Relaxed point defects in InAlSSe (C2/c)

Each is one defect in a periodic cell, named by the atoms that it adds and removes. Nearby atoms may have rearranged, and its site needn't be the most stable one. Unless it was free, the lattice is the bulk crystal's, which may come from another functional.

Al in place of one In atom (Al17In15S16Se16, charge +2), loosely relaxed in r2SCAN:
64
Lattice="0 -10.5284 0 -10.6158 0 0.1392 2.1734 0 -15.7272" pbc="T T T"
Se 1.393 -7.298 -14.635
Se -3.754 -2.153 -14.621
Se -0.918 -4.486 -14.411
In -0.782 -9.543 -13.957
Se -6.061 -9.562 -13.908
In -5.936 -4.384 -13.949
In 1.273 -2.406 -13.887
Al 0.272 -5.959 -12.979
Al -2.404 -3.293 -12.992
Al -4.9 -0.925 -13.023
Al -7.952 -8.455 -12.939
S -3.518 -10.02 -11.811
S -6.46 -7.033 -11.818
S -3.696 -4.668 -11.752
S -0.989 -7.348 -11.732
S 1.564 -4.667 -11.652
S -6.264 -2.043 -11.686
S -1.051 -2.019 -11.678
S -8.97 -9.923 -11.615
Al -5.543 -9.081 -11.461
Al 0.388 -8.602 -10.474
Al -4.922 -3.324 -10.422
Al -7.671 -5.898 -10.254
Al -2.291 -0.729 -10.316
In -1.421 -4.27 -9.683
In -8.607 -2.319 -9.624
In -3.006 -7.319 -9.539
Se -1.083 -9.721 -8.964
In -6.645 -9.404 -8.929
Se -6.376 -4.471 -8.904
Se -3.547 -2.104 -8.873
Se -8.696 -7.503 -8.774
Se 0.342 -3.097 -6.972
Se -4.859 -8.508 -6.803
Se -7.252 -0.656 -6.78
Se -2.036 -6.035 -6.722
In -1.896 -0.904 -6.072
In 0.13 -8.321 -5.954
In -7.191 -6.091 -5.906
In -4.928 -3.082 -5.837
Al -0.738 -4.536 -5.369
Al -8.86 -1.892 -5.356
Al -3.501 -7.205 -5.271
Al -6.035 -9.824 -5.191
S -2.034 -3.222 -4.079
S -7.439 -3.074 -4.062
S 0.563 -0.54 -4.147
S -7.369 -8.484 -3.975
S -2.167 -8.492 -3.998
S -4.752 -5.855 -3.988
S -9.939 -5.816 -4.039
S -4.781 -0.643 -3.923
Al -0.661 -1.927 -2.814
Al -3.45 -9.833 -2.688
Al -6.001 -7.229 -2.67
Al -8.672 -4.459 -2.743
In -7.752 -0.852 -1.953
In -9.637 -7.925 -1.861
In -2.513 -6.312 -1.862
In -4.096 -3.028 -1.786
Se -7.427 -5.899 -1.299
Se -2.103 -0.736 -1.324
Se -9.878 -3.129 -1.186
Se -4.608 -8.419 -1.149

Al in place of one In atom (Al17In15S16Se16, charge +1, atomic moments summing to 0.5 μB), loosely relaxed in r2SCAN:
64
Lattice="0 -10.5284 0 -10.6158 0 0.1392 2.1734 0 -15.7272" pbc="T T T"
Se 1.432 -7.149 -14.724
Se -3.724 -2.061 -14.691
Se -0.925 -4.407 -14.487
Se -5.967 -9.399 -14.056
In -0.801 -9.403 -14.101
In -5.965 -4.273 -13.997
In 1.273 -2.336 -13.878
Al -7.866 -8.32 -13.064
Al -2.393 -3.215 -13.054
Al -4.871 -0.787 -13.114
Al 0.281 -5.854 -13.04
S -3.377 -9.922 -11.999
S -6.42 -6.817 -11.999
S 1.618 -9.789 -11.948
S -1.015 -7.21 -11.803
S -3.673 -4.562 -11.778
S -6.251 -1.936 -11.813
S 1.544 -4.563 -11.694
S -1.031 -1.974 -11.728
Al -5.333 -8.799 -11.638
Al 0.391 -8.456 -10.587
Al -4.916 -3.189 -10.499
Al -2.268 -0.637 -10.415
Al -7.67 -5.831 -10.35
In -6.994 -9.956 -9.76
In -1.393 -4.236 -9.756
In -3.087 -7.437 -9.359
In -8.52 -2.216 -9.315
Se -1.024 -9.652 -9.061
Se -6.385 -4.361 -8.992
Se -3.589 -1.933 -8.954
Se -8.63 -7.49 -8.932
Se 0.436 -3.216 -6.784
Se -4.894 -8.5 -6.712
Se -2.023 -6.124 -6.642
Se -7.326 -0.809 -6.533
In -7.03 -6.295 -5.965
In -1.786 -1.012 -6.037
In 0.171 -8.319 -5.92
In -5.176 -3.012 -5.859
Al -0.745 -4.636 -5.25
Al -3.499 -7.317 -5.183
Al -6.053 -9.882 -5.137
Al -8.808 -2.013 -5.104
S -2.071 -3.266 -4.043
S 0.534 -0.637 -3.985
S -7.373 -8.517 -3.913
S -2.121 -8.533 -3.875
S -10.035 -5.939 -3.855
S -4.757 -5.92 -3.922
S -4.751 -0.669 -3.873
S -7.439 -3.217 -3.771
Al -0.725 -2.024 -2.71
Al -3.427 -9.882 -2.615
Al -6.007 -7.27 -2.601
Al -8.727 -4.63 -2.569
In -9.507 -8.237 -1.762
In -2.512 -6.27 -1.836
In -4.229 -3.047 -1.841
In -7.873 -0.988 -1.781
Se -2.152 -0.822 -1.223
Se -4.62 -8.483 -1.09
Se -7.458 -6.058 -1.141
Se -9.965 -3.246 -1.063

In in place of one S atom (Al16In17S15Se16, charge +1), relaxed in r2SCAN:
64
Lattice="0 -10.5284 0 -10.6158 0 0.1392 2.1734 0 -15.7272" pbc="T T T"
Se 1.516 -7.271 -14.666
Se -0.957 -4.315 -14.585
Se -3.791 -1.84 -14.615
Se -6.264 -9.449 -14.26
In -0.529 -9.444 -13.974
In -3.904 -7.536 -14.03
In -5.916 -4.156 -14.009
In 1.191 -2.15 -13.992
Al 0.309 -5.807 -13.216
Al -2.394 -3.089 -13.132
Al -4.988 -0.508 -13.028
Al -7.68 -8.184 -12.748
S -8.788 -4.558 -11.992
S -0.979 -7.166 -11.939
S -3.607 -4.542 -11.91
S -6.279 -1.945 -11.853
S 1.618 -9.772 -11.84
S -1.067 -1.868 -11.751
S -3.719 -9.743 -11.717
Al -7.593 -6.188 -10.883
Al 0.36 -8.396 -10.557
Al -4.907 -3.254 -10.607
Al -2.383 -0.52 -10.484
In -1.39 -3.972 -9.754
In -5.567 -8.348 -9.747
In -7.395 -0.38 -9.714
In -2.734 -6.877 -9.632
In -8.88 -3.197 -9.495
Se -6.312 -4.725 -9.356
Se -1.167 -9.522 -9.093
Se -8.912 -7.043 -9.036
Se -3.533 -2.071 -9.015
Se -4.903 -8.534 -6.634
Se 0.419 -3.244 -6.629
Se -2.023 -6.087 -6.538
Se -7.371 -0.829 -6.437
In -7.033 -6.314 -5.964
In 0.18 -8.21 -5.917
In -1.761 -0.992 -5.945
In -5.237 -3.019 -5.747
Al -6.119 -9.884 -5.064
Al -3.505 -7.305 -5.128
Al -0.785 -4.627 -5.106
Al -8.826 -2.015 -4.984
S -7.409 -8.483 -3.863
S -4.771 -5.906 -3.882
S -2.112 -3.247 -3.914
S 0.497 -0.633 -3.894
S -2.146 -8.557 -3.833
S 0.51 -5.941 -3.827
S -4.816 -0.669 -3.791
S -7.459 -3.226 -3.654
Al -3.457 -9.889 -2.574
Al -6.022 -7.253 -2.575
Al -0.747 -2.01 -2.606
Al -8.77 -4.621 -2.461
In -2.392 -6.255 -1.804
In -4.333 -3.012 -1.738
In -7.869 -0.945 -1.655
In -9.553 -8.309 -1.557
Se -2.189 -0.793 -1.153
Se -7.45 -6.052 -1.077
Se -4.642 -8.464 -1.05
Se -9.989 -3.229 -0.933

In in place of one S atom (Al16In17S15Se16, charge +3), relaxed in r2SCAN:
64
Lattice="0 -10.5284 0 -10.6158 0 0.1392 2.1734 0 -15.7272" pbc="T T T"
Se -6.324 -9.887 -14.59
In -4.521 -7.642 -14.629
Se -3.832 -2.072 -14.55
Se 1.853 -6.934 -14.523
Se -1.026 -4.556 -14.41
In -6.002 -3.855 -14.323
In 1.16 -2.397 -13.798
In -1.173 -9.853 -13.68
Al -8.054 -8.866 -13.366
Al 0.302 -5.918 -12.965
Al -2.473 -3.33 -12.986
Al -5.032 -0.656 -12.987
In -5.918 -6.177 -12.478
S 1.621 -10.051 -11.953
S -3.719 -9.794 -11.829
S -0.94 -7.388 -11.837
S -6.361 -2.036 -11.841
S -1.167 -1.978 -11.729
S -3.72 -4.645 -11.606
S 1.452 -4.555 -11.572
Al 0.481 -8.622 -10.607
Al -2.445 -0.584 -10.49
Al -5.015 -3.184 -10.436
Al -7.706 -5.791 -10.288
In -2.973 -7.444 -9.571
In -1.474 -4.119 -9.476
In -8.64 -2.218 -9.441
In -6.275 -9.974 -9.184
Se -1.008 -9.767 -9.115
Se -8.531 -7.59 -9.014
Se -6.436 -4.354 -8.901
Se -3.702 -1.874 -8.931
Se 0.36 -3.188 -6.705
Se -4.837 -8.584 -6.577
Se -2.037 -6.096 -6.539
Se -7.32 -0.792 -6.441
In 0.171 -8.178 -6.232
In -7.021 -6.36 -5.926
In -1.781 -0.973 -5.925
In -5.172 -3.027 -5.818
Al -3.463 -7.333 -5.074
Al -0.772 -4.615 -5.141
Al -8.835 -2.023 -5.052
Al -6.057 -9.888 -5
S -4.722 -5.917 -3.853
S -2.032 -3.239 -3.859
S -7.379 -8.52 -3.778
S -10.074 -5.97 -3.773
S -7.481 -3.291 -3.768
S -2.178 -8.572 -3.679
S -10.057 -0.639 -3.725
S -4.84 -0.688 -3.642
Al -5.988 -7.237 -2.551
Al -8.786 -4.639 -2.521
Al -0.691 -1.977 -2.539
Al -3.473 -9.927 -2.418
In -9.936 -8.489 -2.063
In -7.507 -0.952 -1.872
In -2.342 -6.186 -1.74
In -4.188 -3.163 -1.74
Se -7.327 -5.91 -1.097
Se -2.122 -0.79 -1.04
Se -4.689 -8.399 -0.884
Se -9.989 -3.354 -0.901

In in place of one S atom (Al16In17S15Se16, charge -1), relaxed in r2SCAN:
64
Lattice="0 -10.5284 0 -10.6158 0 0.1392 2.1734 0 -15.7272" pbc="T T T"
Se 1.596 -7.078 -14.665
Se -1.07 -4.479 -14.639
Se -4.118 -2.224 -14.643
Se -6.45 -9.883 -14.396
In -0.839 -8.85 -13.835
In 1.043 -2.265 -13.847
In -4.159 -7.843 -13.746
In -6.058 -4.703 -13.717
Al -2.56 -3.293 -13.207
Al 0.548 -5.502 -13.114
Al -7.806 -8.484 -13.009
Al -5.2 -0.871 -13.009
S 1.341 -9.799 -12.059
S -1.277 -1.904 -11.997
S -3.971 -9.996 -11.763
S -3.614 -4.725 -11.823
S -6.423 -7.317 -11.688
S -0.702 -6.828 -11.687
S -6.321 -2.343 -11.645
In -8.915 -3.91 -11.015
Al -2.435 -0.604 -10.587
Al 0.424 -8.397 -10.52
Al -4.796 -3.468 -10.365
Al -7.47 -5.947 -10.125
In -1.213 -4.093 -9.874
In -8.315 -1.177 -9.85
In -6.193 -9.425 -9.481
In -3.61 -7.317 -9.528
Se -1.086 -9.716 -9.229
Se -3.461 -2.059 -8.979
Se -8.63 -7.582 -8.756
Se -5.644 -5.048 -8.796
Se 0.385 -3.25 -6.724
Se -2.09 -6.069 -6.583
Se -4.93 -8.499 -6.546
Se -7.37 -0.84 -6.481
In 0.006 -8.3 -6.091
In -1.703 -1.06 -6.047
In -7.124 -6.287 -5.932
In -5.182 -2.996 -5.901
Al -0.811 -4.619 -5.176
Al -6.142 -9.91 -5.052
Al -3.522 -7.263 -5.089
Al -8.843 -2.058 -5.059
S -7.47 -8.532 -3.87
S 0.496 -5.955 -3.928
S -2.126 -3.265 -3.934
S 0.498 -0.68 -3.93
S -2.148 -8.526 -3.827
S -4.812 -5.889 -3.843
S -7.483 -3.296 -3.752
S -4.793 -0.687 -3.834
Al -3.467 -9.887 -2.611
Al -6.089 -7.281 -2.597
Al -0.767 -2.025 -2.621
Al -8.807 -4.643 -2.522
In -2.519 -6.275 -1.771
In -9.694 -8.256 -1.708
In -4.323 -2.96 -1.692
In -7.851 -1.055 -1.687
Se -2.19 -0.767 -1.165
Se -4.701 -8.501 -1.108
Se -7.532 -6.09 -1.116
Se -10.002 -3.259 -0.982

In in place of one S atom (Al16In17S15Se16, charge -3), relaxed in r2SCAN:
64
Lattice="0 -10.5284 0 -10.6158 0 0.1392 2.1734 0 -15.7272" pbc="T T T"
Se -3.714 -1.812 -14.686
Se -6.455 -9.845 -14.583
Se 1.59 -7.1 -14.586
Se -1.26 -4.61 -14.533
In -1.5 -9.908 -13.917
In -3.895 -7.623 -13.684
In -8.64 -2.512 -13.574
In -6.711 -5.188 -13.415
Al 0.116 -5.915 -13.104
Al -2.534 -3.177 -13.122
Al -5.063 -0.6 -13.136
Al -7.724 -8.558 -12.944
S 1.335 -9.844 -12.021
S -1.222 -7.258 -11.89
S -4.024 -4.311 -11.888
S -3.701 -9.929 -11.8
S -1.144 -1.977 -11.838
S -6.458 -1.682 -11.764
S 1.249 -4.537 -11.71
In -5.862 -7.32 -11.418
Al 0.203 -8.479 -10.635
Al -5.166 -2.986 -10.455
Al -2.409 -0.676 -10.495
Al -7.758 -5.712 -10.39
In -3.287 -6.296 -9.995
In -7.072 -9.666 -9.925
In -0.801 -3.952 -9.623
In -8.985 -1.516 -9.307
Se -1 -9.861 -9.115
Se -9.074 -7.205 -8.969
Se -6.763 -3.982 -8.979
Se -3.662 -1.949 -8.928
Se -4.782 -8.558 -6.623
Se -1.936 -6.08 -6.516
Se 0.578 -3.346 -6.537
In 0.216 -8.188 -6.393
In -5.289 -3.153 -6.373
Se -7.299 -0.863 -6.405
In -6.862 -6.435 -5.922
In -1.618 -1.135 -5.935
Al -5.945 -9.95 -5.065
Al -3.37 -7.367 -5.105
Al -0.664 -4.714 -5.037
Al -8.673 -2.103 -4.903
S -1.959 -8.613 -3.874
S -4.689 -5.989 -3.875
S -1.994 -3.336 -3.861
S -4.57 -0.759 -3.91
S -7.284 -8.595 -3.847
S -9.93 -6.034 -3.697
S -7.271 -3.364 -3.692
S -10.007 -0.712 -3.731
Al -3.279 -9.956 -2.66
Al -5.914 -7.353 -2.561
Al -0.62 -2.091 -2.577
Al -8.603 -4.695 -2.482
In -4.266 -3.002 -1.791
In -9.54 -8.278 -1.65
In -2.371 -6.42 -1.595
In -7.74 -1.077 -1.479
Se -2.058 -0.835 -1.161
Se -4.492 -8.592 -1.134
Se -7.325 -6.136 -1.057
Se -9.825 -3.312 -0.967

In in place of one S atom (Al16In17S15Se16, charge +2, atomic moments summing to 0.6 μB), relaxed in r2SCAN:
64
Lattice="0 -10.5284 0 -10.6158 0 0.1392 2.1734 0 -15.7272" pbc="T T T"
Se 1.553 -7.182 -14.584
Se -3.795 -1.823 -14.568
Se -0.969 -4.323 -14.523
Se -6.216 -9.406 -14.227
In -0.55 -9.368 -14.02
In -3.813 -7.503 -14.05
In -5.876 -4.117 -14.038
In 1.191 -2.182 -14.049
Al 0.288 -5.782 -13.117
Al -2.402 -3.072 -13.078
Al -4.984 -0.496 -12.979
Al -7.708 -8.248 -12.752
S -8.793 -4.572 -11.855
S 1.578 -9.788 -11.841
S -0.995 -7.144 -11.843
S -3.614 -4.525 -11.836
S -6.299 -1.917 -11.804
S -3.715 -9.724 -11.665
S -1.061 -1.847 -11.722
Al -7.609 -6.145 -10.712
Al -4.927 -3.224 -10.553
Al 0.347 -8.408 -10.516
Al -2.394 -0.537 -10.445
In -5.743 -8.437 -9.887
In -1.455 -3.993 -9.752
In -7.463 -0.394 -9.718
In -2.849 -7.094 -9.55
In -8.853 -3.115 -9.416
Se -6.337 -4.665 -9.248
Se -1.168 -9.544 -9.048
Se -3.562 -2.046 -8.962
Se -8.861 -7.162 -8.949
Se -4.945 -8.478 -6.717
Se 0.445 -3.24 -6.694
Se -2.009 -6.092 -6.595
Se -7.352 -0.829 -6.5
In -1.78 -0.993 -5.955
In 0.21 -8.24 -5.919
In -7.05 -6.267 -5.929
In -5.208 -3.028 -5.797
Al -3.513 -7.296 -5.193
Al -0.761 -4.634 -5.159
Al -6.104 -9.867 -5.129
Al -8.807 -2.013 -5.032
S -2.155 -8.557 -3.898
S -7.394 -8.487 -3.895
S -4.734 -5.907 -3.887
S 0.529 -5.94 -3.869
S -2.08 -3.267 -3.943
S -4.79 -0.666 -3.875
S 0.518 -0.638 -3.931
S -7.447 -3.224 -3.693
Al -3.449 -9.901 -2.627
Al -6.008 -7.258 -2.599
Al -0.721 -2.018 -2.636
Al -8.758 -4.615 -2.491
In -2.385 -6.338 -1.855
In -4.331 -2.993 -1.785
In -7.85 -0.953 -1.706
In -9.53 -8.303 -1.611
Se -2.172 -0.789 -1.192
Se -4.641 -8.498 -1.087
Se -7.441 -6.056 -1.105
Se -9.959 -3.221 -0.951

In in place of one S atom (Al16In17S15Se16, charge -2, atomic moments summing to 0.5 μB), relaxed in r2SCAN:
64
Lattice="0 -10.5284 0 -10.6158 0 0.1392 2.1734 0 -15.7272" pbc="T T T"
Se -3.697 -1.903 -14.709
Se -6.349 -9.809 -14.63
Se 1.652 -7.097 -14.638
Se -1.157 -4.581 -14.543
In -1.386 -10.061 -13.895
In -4.181 -7.595 -13.768
In 1.552 -2.243 -13.637
In -6.809 -5.101 -13.496
Al -5.02 -0.644 -13.187
Al 0.179 -5.942 -13.134
Al -2.53 -3.25 -13.132
Al -7.63 -8.524 -13.024
S 1.475 -9.825 -12.043
S -1.16 -7.32 -11.98
S -3.635 -9.937 -11.906
S -3.995 -4.404 -11.872
S -1.145 -2.011 -11.851
S 1.336 -4.55 -11.762
S -6.415 -1.745 -11.835
In -5.903 -7.376 -11.238
Al 0.262 -8.485 -10.674
Al -5.14 -3.021 -10.475
Al -2.398 -0.661 -10.521
Al -7.735 -5.672 -10.319
In -7.008 -9.937 -9.955
In -3.151 -6.367 -10.02
In -0.83 -3.992 -9.624
In -8.975 -1.754 -9.258
Se -0.968 -9.855 -9.171
Se -9.056 -7.217 -8.972
Se -3.624 -1.967 -8.974
Se -6.759 -3.932 -8.946
Se -4.776 -8.549 -6.592
In 0.122 -8.217 -6.509
Se -1.976 -6.048 -6.51
Se 0.543 -3.29 -6.543
Se -7.29 -0.847 -6.39
In -5.28 -3.118 -6.198
In -6.879 -6.427 -5.905
In -1.64 -1.044 -5.874
Al -3.383 -7.345 -5.073
Al -5.95 -9.93 -5.04
Al -0.684 -4.683 -5.045
Al -8.694 -2.068 -4.903
S -7.287 -8.563 -3.831
S -1.996 -8.582 -3.804
S -4.706 -5.98 -3.833
S -1.991 -3.296 -3.849
S -4.597 -0.725 -3.843
S -9.933 -5.992 -3.713
S -7.302 -3.342 -3.686
S -10.009 -0.685 -3.701
Al -3.313 -9.924 -2.578
Al -5.939 -7.331 -2.506
Al -8.636 -4.666 -2.452
Al -0.622 -2.067 -2.542
In -9.623 -8.29 -1.816
In -4.25 -3.028 -1.788
In -2.396 -6.369 -1.617
In -7.686 -1.082 -1.543
Se -2.062 -0.816 -1.119
Se -4.525 -8.554 -1.04
Se -7.365 -6.11 -1.033
Se -9.833 -3.277 -0.916

In in place of one Se atom (Al16In17S16Se15, charge +1), relaxed in r2SCAN:
64
Lattice="0 -10.5284 0 -10.6158 0 0.1392 2.1734 0 -15.7272" pbc="T T T"
Se 1.48 -7.271 -14.744
Se -6.218 -9.721 -14.487
Se -1.052 -4.374 -14.516
Se -3.826 -1.981 -14.525
In -0.603 -9.438 -13.873
In 1.052 -2.131 -13.912
In -4.038 -7.532 -13.795
In -6.103 -4.273 -13.777
Al 0.293 -5.831 -13.206
Al -7.7 -8.473 -13.104
Al -2.483 -3.198 -13
Al -4.996 -0.617 -13.001
S -0.96 -7.192 -11.929
S -8.917 -4.574 -11.86
S -6.355 -7.272 -11.752
S -8.909 -9.798 -11.74
S -3.742 -4.558 -11.701
S -1.098 -1.957 -11.697
S -3.774 -9.804 -11.623
S -6.337 -1.859 -11.646
Al 0.677 -8.159 -10.637
Al -7.927 -6.149 -10.522
Al -5.05 -3.253 -10.386
Al -2.303 -0.524 -10.426
In -6.41 -9.745 -10.098
In -1.523 -4.126 -9.68
In -2.952 -7.312 -9.63
In -8.778 -2.551 -9.638
Se -0.85 -9.524 -9.17
Se -6.58 -4.623 -9.064
Se -3.56 -1.99 -8.915
In -7.887 -8.474 -7.595
Se -4.842 -8.6 -6.664
Se 0.395 -3.233 -6.721
Se -2.06 -6.092 -6.564
Se -7.339 -0.806 -6.504
In -1.727 -1.064 -5.996
In -0.187 -8.455 -5.937
In -5.119 -2.994 -5.946
In -7.314 -5.962 -5.659
Al -0.761 -4.646 -5.168
Al -6.035 -9.906 -5.056
Al -3.582 -7.267 -5.141
Al -8.832 -2.022 -5.064
S -7.381 -8.536 -3.87
S -4.844 -5.896 -3.868
S -2.072 -3.279 -3.945
S -2.192 -8.474 -3.807
S -9.982 -5.954 -3.841
S -7.449 -3.297 -3.807
S -10.073 -0.653 -3.776
S -4.747 -0.717 -3.817
Al -3.45 -9.895 -2.576
Al -0.714 -2.031 -2.635
Al -6.044 -7.294 -2.546
Al -8.75 -4.62 -2.5
In -9.617 -8.245 -1.678
In -2.566 -6.258 -1.745
In -4.299 -3.005 -1.72
In -7.769 -1.027 -1.656
Se -2.145 -0.792 -1.185
Se -7.473 -6.057 -1.083
Se -4.647 -8.501 -1.04
Se -9.958 -3.249 -0.976

In in place of one Se atom (Al16In17S16Se15, charge +3), relaxed in r2SCAN:
64
Lattice="0 -10.5284 0 -10.6158 0 0.1392 2.1734 0 -15.7272" pbc="T T T"
Se 1.486 -7.246 -14.593
Se -3.817 -1.976 -14.56
Se -1.016 -4.41 -14.499
Se -6.355 -9.696 -14.424
In -0.639 -9.534 -14.148
In -5.88 -4.148 -14.036
In -4.209 -7.483 -13.895
In 1.186 -2.242 -13.903
Al 0.239 -5.869 -13.106
Al -2.434 -3.183 -13.022
Al -5.04 -0.598 -13.047
Al -7.767 -8.483 -12.93
S -1.088 -7.166 -11.813
S 1.459 -4.522 -11.751
S -3.777 -9.796 -11.721
S -3.704 -4.537 -11.722
S -6.355 -1.909 -11.749
S -1.09 -1.935 -11.697
S -8.96 -9.838 -11.575
S -6.375 -7.288 -11.601
Al -7.379 -5.519 -10.859
Al 0.118 -8.645 -10.727
Al -4.976 -3.164 -10.475
Al -2.407 -0.573 -10.496
In -6.017 -10.151 -9.668
In -3.298 -7.302 -9.654
In -1.493 -4.111 -9.655
In -8.726 -2.145 -9.425
Se -1.13 -9.664 -9.036
Se -6.437 -4.442 -9.018
Se -3.694 -1.869 -8.931
In -8.915 -7.056 -8.091
Se 0.447 -3.323 -6.752
Se -4.861 -8.616 -6.673
Se -2.01 -6.127 -6.617
Se -7.346 -0.847 -6.519
In -1.74 -1.107 -5.992
In -6.905 -6.75 -5.848
In -5.13 -3.009 -5.817
In 0.025 -8.239 -5.702
Al -3.49 -7.331 -5.194
Al -0.767 -4.659 -5.181
Al -6.045 -9.996 -5.087
Al -8.801 -2.079 -5.086
S -4.949 -5.96 -4.101
S -2.084 -3.309 -3.955
S 0.535 -0.696 -3.964
S -7.367 -8.598 -3.875
S 0.529 -5.997 -3.914
S -2.096 -8.487 -3.847
S -7.439 -3.315 -3.781
S -4.703 -0.725 -3.824
Al -0.706 -2.066 -2.656
Al -3.385 -9.901 -2.605
Al -5.998 -7.311 -2.583
Al -8.737 -4.673 -2.543
In -2.33 -6.176 -1.738
In -4.319 -3.008 -1.724
In -7.836 -1.084 -1.718
In -9.563 -8.341 -1.569
Se -2.13 -0.818 -1.19
Se -4.532 -8.437 -1.093
Se -7.437 -6.097 -1.129
Se -9.96 -3.309 -0.997

In in place of one Se atom (Al16In17S16Se15, charge -1), loosely relaxed in r2SCAN:
64
Lattice="0 -10.5284 0 -10.6158 0 0.1392 2.1734 0 -15.7272" pbc="T T T"
In -6.913 -10.337 -14.65
Se 1.469 -7.044 -14.459
Se -0.821 -4.258 -14.392
Se -3.629 -1.994 -14.393
In -0.754 -9.336 -13.667
In 1.242 -2.16 -13.73
In -5.847 -4.179 -13.617
Al -7.795 -8.443 -12.963
Al -4.986 -0.636 -12.972
Al 0.314 -5.714 -12.907
Al -2.271 -3.152 -12.875
S -3.615 -9.82 -11.756
S 1.551 -9.745 -11.689
S -6.354 -7.213 -11.69
S -1.009 -7.091 -11.702
S -3.554 -4.56 -11.644
S -6.176 -1.99 -11.557
S -0.931 -1.887 -11.568
S -8.929 -4.462 -11.494
Al 0.327 -8.366 -10.401
Al -7.584 -5.874 -10.369
Al -2.329 -0.54 -10.407
Al -4.794 -3.236 -10.31
In -3.485 -7.515 -9.907
In -6.717 -9.399 -9.634
In -1.213 -4.224 -9.558
In -8.354 -2.175 -9.46
Se -1.165 -9.549 -8.977
Se -6.253 -4.504 -8.896
Se -8.815 -7.205 -8.8
Se -3.422 -1.983 -8.822
Se -4.971 -8.468 -6.703
Se -1.889 -6.11 -6.737
Se 0.444 -3.136 -6.739
Se -7.396 -0.669 -6.431
In 0.191 -8.308 -6.017
In -7.158 -6.28 -5.962
In -5.096 -2.851 -6.027
In -1.682 -0.975 -5.991
Al -3.455 -7.253 -5.332
Al -0.729 -4.612 -5.255
Al -6.069 -9.791 -5.032
Al -8.761 -2.004 -5.023
S -2.154 -8.58 -4.055
S -4.623 -5.752 -4.142
S 0.533 -6.02 -4.008
S -7.437 -3.519 -4.023
S -2.062 -3.268 -4.034
S -4.74 -0.657 -3.89
S -7.243 -8.451 -3.628
S -9.906 -0.73 -3.552
Al -3.402 -9.867 -2.691
Al -5.731 -7.021 -2.727
Al -0.724 -2.129 -2.651
Al -8.718 -4.75 -2.629
In -1.683 -6.359 -1.948
In -5.337 -2.876 -1.904
In -0.11 -9.036 -1.151
Se -7.116 -5.813 -1.172
In -8.02 -1.405 -1.16
Se -2.083 -0.719 -1.235
Se -4.433 -8.31 -1.147
Se -10.036 -3.515 -1.036
In -7.264 -8.728 -0.604

In in place of one Se atom (Al16In17S16Se15, charge -3), relaxed in r2SCAN:
64
Lattice="0 -10.5284 0 -10.6158 0 0.1392 2.1734 0 -15.7272" pbc="T T T"
In -6.779 -10.164 -14.715
In -4.489 -8.344 -14.598
Se 1.289 -7.346 -14.37
Se -1.208 -4.642 -14.308
Se -3.597 -2.032 -14.319
In 0.75 -0.252 -14.167
In -4.3 -5.307 -14.023
In -1.755 -9.048 -13.648
Al -7.743 -8.498 -12.865
Al 0.21 -5.874 -12.876
Al -5.013 -0.7 -12.938
Al -2.219 -3.149 -12.779
S 1.608 -4.584 -11.698
S -3.645 -9.951 -11.556
S -6.336 -7.205 -11.637
S -1.023 -7.212 -11.516
S -6.235 -1.971 -11.518
S -0.872 -1.929 -11.485
S -3.444 -4.525 -11.415
S -8.881 -9.823 -11.35
Al -7.659 -5.902 -10.367
Al 0.381 -8.492 -10.309
Al -4.884 -3.22 -10.279
Al -2.292 -0.679 -10.278
In -8.55 -2.223 -9.753
In -3.457 -7.57 -9.72
In -6.592 -9.467 -9.586
In -1.104 -4.293 -9.525
Se -1.104 -9.681 -8.882
Se -6.349 -4.506 -8.913
Se -8.812 -7.242 -8.736
Se -3.467 -2.062 -8.72
Se 0.385 -3.075 -6.831
Se -4.862 -8.495 -6.75
Se -2.018 -6.08 -6.744
Se -7.377 -0.766 -6.62
In -5.183 -3.038 -6.115
In 0.203 -8.321 -5.986
In -7.049 -6.297 -6.02
In -1.757 -0.942 -5.998
Al -0.794 -4.547 -5.376
Al -3.48 -7.256 -5.258
Al -6.096 -9.859 -5.222
Al -8.796 -1.969 -5.127
S 0.499 -5.92 -4.161
S -7.451 -3.441 -4.099
S -2.105 -3.281 -4.086
S -4.699 -0.679 -4.099
S -7.415 -8.56 -3.974
S -2.108 -8.535 -4.004
S -4.762 -5.888 -4.044
S -9.958 -0.691 -3.69
Al -3.426 -9.899 -2.778
Al -5.98 -7.299 -2.791
Al -8.775 -4.649 -2.753
Al -0.749 -2.094 -2.734
In -1.603 -6.364 -1.983
In -5.293 -2.704 -2.027
Se -7.385 -5.992 -1.366
Se -2.217 -0.824 -1.37
Se -4.648 -8.525 -1.277
In -7.942 -1.192 -1.258
Se -10.011 -3.416 -1.129
In -9.688 -8.065 -0.97
